Relaxed surfaces of Hf3Ta2Ge3 (P63/mcm)

Miller indices refer to the conventional cell with roughly a = 7.8 Å, c = 5.4 Å. A slab's termination, or an adsorbate's site, needn't be the most stable one. Unless it was free, the lattice is the bulk crystal's, which may come from another functional.

A (10-10) slab with Ge2Hf2 beyond the crystal's formula (Ge14Hf14Ta8), relaxed in PBEsol:
36
Lattice="5.361 0 0 0 7.8047 0 0 0 28.5181" pbc="T T F"
Ge 1.34 3.074 7.448
Ge 4.021 4.73 7.448
Hf 4.021 1.982 7.623
Hf 1.34 5.822 7.623
Hf 1.34 0.968 9.168
Hf 4.021 6.836 9.168
Ta 0 3.902 9.768
Ta 2.68 3.902 9.768
Ge 4.021 1.533 10.196
Ge 1.34 6.271 10.196
Ge 1.34 2.357 11.587
Ge 4.021 5.448 11.587
Ta 0 0 12.023
Ta 2.68 0 12.023
Hf 4.021 2.937 12.566
Hf 1.34 4.868 12.566
Ge 4.021 0.859 14.259
Hf 1.34 1.903 14.259
Hf 4.021 5.902 14.259
Ge 1.34 6.946 14.259
Hf 4.021 2.937 15.952
Hf 1.34 4.868 15.952
Ta 0 0 16.495
Ta 2.68 0 16.495
Ge 1.34 2.357 16.931
Ge 4.021 5.448 16.931
Ge 4.021 1.533 18.322
Ge 1.34 6.271 18.322
Ta 0 3.902 18.75
Ta 2.68 3.902 18.75
Hf 1.34 0.968 19.35
Hf 4.021 6.836 19.35
Hf 4.021 1.982 20.895
Hf 1.34 5.822 20.895
Ge 1.34 3.074 21.07
Ge 4.021 4.73 21.07

A (10-10) slab with Ge10Hf6 beyond the crystal's formula (Ge22Hf18Ta8), relaxed in PBEsol:
48
Lattice="7.8047 0 0 0 10.7219 0 0 0 25.1956" pbc="T T F"
Hf 6.658 1.143 7.517
Ge 0.217 3.079 8.416
Ge 7.534 5.653 8.481
Ge 0.395 10.13 8.537
Ge 4.688 1.185 9.127
Ge 2.963 4.187 9.124
Hf 2.063 1.399 9.232
Hf 5.595 3.912 9.198
Ge 4.756 6.689 9.205
Ge 3.048 9.395 9.243
Hf 1.974 6.851 9.306
Hf 5.791 9.247 9.331
Hf 6.879 1.299 10.724
Hf 0.952 4.105 10.882
Hf 6.798 6.709 11.005
Hf 0.975 9.316 11.034
Ta 3.878 2.686 11.387
Ta 3.889 0.002 11.48
Ta 3.912 5.375 11.49
Ta 3.898 8.043 11.558
Ge 1.511 1.333 11.826
Ge 6.258 3.994 11.808
Ge 1.536 6.707 11.937
Ge 6.241 9.385 11.97
Ge 5.466 1.337 13.226
Ge 2.367 4.015 13.258
Ge 5.449 6.728 13.387
Ge 2.391 9.389 13.37
Ta 0.004 2.679 13.637
Ta 7.795 5.347 13.706
Ta 0.014 10.72 13.715
Ta 0.024 8.036 13.809
Hf 2.928 1.406 14.161
Hf 4.909 4.013 14.191
Hf 2.95 6.616 14.314
Hf 4.828 9.423 14.471
Hf 5.916 1.475 15.865
Hf 1.928 3.871 15.889
Ge 0.854 1.327 15.953
Ge 6.951 4.033 15.99
Hf 6.112 6.81 15.998
Hf 1.839 9.323 15.963
Ge 0.939 6.534 16.072
Ge 7.018 9.537 16.069
Ge 3.508 0.592 16.658
Ge 4.173 5.069 16.715
Ge 3.686 7.643 16.78
Hf 5.048 9.579 17.679

A (10-10) slab with Ge4Hf2Ta2 beyond the crystal's formula (Ge28Hf26Ta18), relaxed in PBEsol:
72
Lattice="7.8047 0 0 0 10.7219 0 0 0 28.5181" pbc="T T F"
Ge 4.731 1.26 7.419
Ge 3.032 4.022 7.44
Ge 4.73 6.782 7.421
Ge 3.101 9.382 7.449
Hf 1.983 1.348 7.618
Hf 5.771 4.021 7.617
Hf 1.982 6.694 7.619
Ta 5.774 9.382 7.8
Hf 0.94 9.382 9.145
Hf 6.823 1.306 9.155
Hf 0.947 4.021 9.171
Hf 6.823 6.736 9.157
Ta 3.897 2.674 9.749
Ta 3.897 5.368 9.751
Ta 3.896 8.048 9.778
Ta 3.896 10.715 9.777
Ge 1.52 1.342 10.187
Ge 6.258 4.021 10.186
Ge 1.521 6.7 10.188
Ge 6.263 9.382 10.268
Ge 5.447 1.339 11.584
Ge 2.357 4.021 11.577
Ge 5.447 6.703 11.588
Ge 2.338 9.382 11.581
Ta 0.001 0.005 12.03
Ta 7.8 2.683 12.017
Ta 7.801 5.359 12.018
Ta 0.002 8.036 12.031
Hf 2.931 1.344 12.555
Hf 4.864 4.021 12.565
Hf 2.93 6.699 12.559
Hf 4.837 9.383 12.597
Ge 0.861 1.344 14.257
Hf 5.901 1.344 14.258
Hf 1.906 4.025 14.255
Ge 6.946 4.024 14.257
Ge 0.859 6.698 14.261
Hf 5.898 6.697 14.264
Hf 1.903 9.378 14.26
Ge 6.943 9.378 14.261
Hf 2.967 1.339 15.921
Hf 4.874 4.023 15.959
Hf 2.94 6.701 15.953
Hf 4.874 9.378 15.963
Ta 7.803 2.685 16.487
Ta 0.003 5.363 16.5
Ta 0.004 8.039 16.501
Ta 7.804 10.717 16.488
Ge 5.466 1.339 16.937
Ge 2.358 4.019 16.93
Ge 5.448 6.701 16.941
Ge 2.358 9.383 16.934
Ge 1.542 1.34 18.25
Ge 6.284 4.022 18.33
Ge 1.546 6.701 18.332
Ge 6.284 9.38 18.331
Ta 3.908 0.007 18.741
Ta 3.908 2.674 18.74
Ta 3.908 5.354 18.767
Ta 3.908 8.048 18.769
Hf 6.858 6.701 19.347
Hf 6.865 1.34 19.373
Hf 0.982 3.986 19.361
Hf 0.981 9.416 19.363
Ta 2.031 1.34 20.718
Hf 5.822 4.028 20.899
Hf 2.034 6.701 20.901
Hf 5.822 9.374 20.9
Ge 4.704 1.34 21.069
Ge 3.074 3.94 21.097
Ge 4.773 6.7 21.078
Ge 3.074 9.462 21.099

A (10-10) slab with Ge6Hf2 beyond the crystal's formula (Ge12Hf8Ta4), relaxed in PBEsol:
24
Lattice="5.361 0 0 0 7.8047 0 0 0 25.1956" pbc="T T F"
Ge 1.34 1.175 8.115
Ge 4.021 6.629 8.115
Hf 4.021 1.487 9.092
Ge 1.34 3.406 9.149
Ge 4.021 4.399 9.149
Hf 1.34 6.317 9.092
Hf 1.34 1.089 10.964
Hf 4.021 6.715 10.964
Ta 0 3.902 11.506
Ta 2.68 3.902 11.506
Ge 4.021 1.506 11.771
Ge 1.34 6.299 11.771
Ge 1.34 2.397 13.425
Ge 4.021 5.408 13.425
Ta 0 0 13.689
Ta 2.68 0 13.689
Hf 4.021 2.813 14.231
Hf 1.34 4.992 14.231
Ge 4.021 0.496 16.047
Ge 1.34 7.308 16.047
Hf 1.34 2.415 16.103
Hf 4.021 5.39 16.103
Ge 4.021 2.727 17.08
Ge 1.34 5.078 17.08

A (10-10) slab with Ge4Hf2 beyond the crystal's formula (Ge28Hf26Ta16), relaxed in PBEsol:
70
Lattice="5.361 0 0 0 15.6093 0 0 0 28.5181" pbc="T T F"
Ge 4.021 12.461 7.415
Ge 1.34 3.139 7.456
Ge 4.021 4.81 7.47
Hf 4.021 2.104 7.575
Ge 1.34 10.895 7.555
Hf 1.34 5.898 7.67
Hf 4.021 9.776 7.655
Hf 4.021 14.6 9.125
Hf 1.34 1.073 9.2
Hf 4.021 6.834 9.24
Hf 1.34 8.75 9.258
Ta 2.681 3.932 9.78
Ta 5.36 3.932 9.78
Ta 2.687 11.681 9.777
Ta 5.354 11.681 9.777
Ge 1.34 14.059 9.811
Ge 4.021 1.526 10.125
Ge 4.021 9.334 10.245
Ge 1.34 6.274 10.257
Ge 1.34 2.387 11.598
Ge 4.021 5.453 11.634
Ge 1.34 10.188 11.63
Ge 4.021 13.254 11.555
Ta 0.013 15.601 11.935
Ta 2.668 15.601 11.935
Ta 0.002 7.813 12.077
Ta 2.678 7.813 12.077
Hf 1.34 12.766 12.419
Hf 4.021 2.916 12.523
Hf 1.34 4.882 12.626
Hf 4.021 10.749 12.628
Ge 4.021 0.825 14.191
Hf 1.34 1.893 14.231
Hf 4.021 13.672 14.226
Ge 1.34 14.751 14.195
Hf 4.021 5.912 14.287
Ge 1.34 6.98 14.327
Ge 4.021 8.663 14.323
Hf 1.34 9.742 14.292
Hf 4.021 2.922 15.892
Hf 1.34 12.665 15.89
Hf 1.34 4.889 15.995
Hf 4.021 10.648 16.099
Ta 2.683 15.601 16.441
Ta 5.359 15.601 16.441
Ta 2.693 7.813 16.583
Ta 5.348 7.813 16.583
Ge 1.34 2.352 16.884
Ge 4.021 5.417 16.92
Ge 4.021 13.226 16.888
Ge 1.34 10.16 16.964
Ge 4.021 1.531 18.261
Ge 1.34 14.08 18.273
Ge 1.34 6.278 18.393
Ta 0.001 3.873 18.738
Ta 2.68 3.873 18.738
Ge 4.021 9.355 18.707
Ta 0.007 11.733 18.741
Ta 2.674 11.733 18.741
Hf 1.34 0.971 19.278
Hf 4.021 6.731 19.318
Hf 4.021 14.664 19.26
Hf 1.34 8.814 19.393
Hf 4.021 1.907 20.848
Hf 1.34 5.701 20.943
Hf 1.34 13.638 20.864
Ge 1.34 2.995 21.048
Ge 4.021 12.519 20.963
Ge 4.021 4.666 21.062
Ge 1.34 10.953 21.103

A (10-10) slab with Ge6Hf2 beyond the crystal's formula (Ge30Hf26Ta16), relaxed in PBEsol:
72
Lattice="5.361 0 0 0 15.6093 0 0 0 28.5181" pbc="T T F"
Ge 1.34 10.914 7.434
Ge 4.021 12.457 7.36
Ge 1.34 3.031 7.455
Ge 4.021 4.747 7.45
Hf 4.021 2.041 7.592
Hf 1.34 5.797 7.635
Hf 4.021 9.782 7.622
Ge 1.34 13.681 7.757
Hf 4.021 14.553 9.126
Hf 1.34 0.959 9.212
Hf 4.021 6.807 9.186
Hf 1.34 8.749 9.192
Ta 0.002 3.874 9.768
Ta 2.679 3.874 9.768
Ta 2.694 11.672 9.767
Ta 5.347 11.672 9.767
Ge 4.021 1.483 10.149
Ge 1.34 6.25 10.197
Ge 4.021 9.305 10.184
Ge 1.34 14.015 10.264
Ge 1.34 2.356 11.602
Ge 4.021 5.428 11.589
Ge 1.34 10.143 11.592
Ge 4.021 13.231 11.596
Ta 0.001 7.782 12.028
Ta 2.68 7.782 12.028
Ta 0.001 15.594 11.997
Ta 2.679 15.594 11.997
Hf 4.021 2.908 12.537
Hf 4.021 10.707 12.536
Hf 1.34 4.865 12.578
Hf 1.34 12.626 12.631
Ge 4.021 0.857 14.246
Hf 1.34 1.913 14.264
Hf 4.021 5.891 14.254
Ge 1.34 6.947 14.272
Ge 4.021 8.651 14.265
Hf 1.34 9.704 14.261
Hf 4.021 13.71 14.257
Ge 1.34 14.763 14.253
Hf 4.021 2.94 15.94
Hf 4.021 10.787 15.887
Hf 1.34 4.896 15.981
Hf 1.34 12.707 15.982
Ta 2.681 0.022 16.49
Ta 5.36 0.022 16.49
Ta 2.682 7.82 16.521
Ta 5.36 7.82 16.521
Ge 1.34 2.377 16.929
Ge 4.021 5.449 16.917
Ge 1.34 10.183 16.922
Ge 4.021 13.271 16.926
Ge 4.021 1.555 18.321
Ge 4.021 9.399 18.254
Ge 1.34 14.109 18.334
Ge 1.34 6.322 18.369
Ta 2.682 3.93 18.75
Ta 5.359 3.93 18.75
Ta 0.014 11.742 18.751
Ta 2.667 11.742 18.751
Hf 1.34 0.998 19.333
Hf 4.021 6.846 19.306
Hf 4.021 14.665 19.326
Hf 1.34 8.861 19.392
Ge 4.021 9.733 20.761
Hf 4.021 2.008 20.883
Hf 1.34 5.763 20.926
Hf 1.34 13.632 20.896
Ge 1.34 3.057 21.068
Ge 4.021 4.774 21.063
Ge 4.021 12.5 21.084
Ge 1.34 10.957 21.158
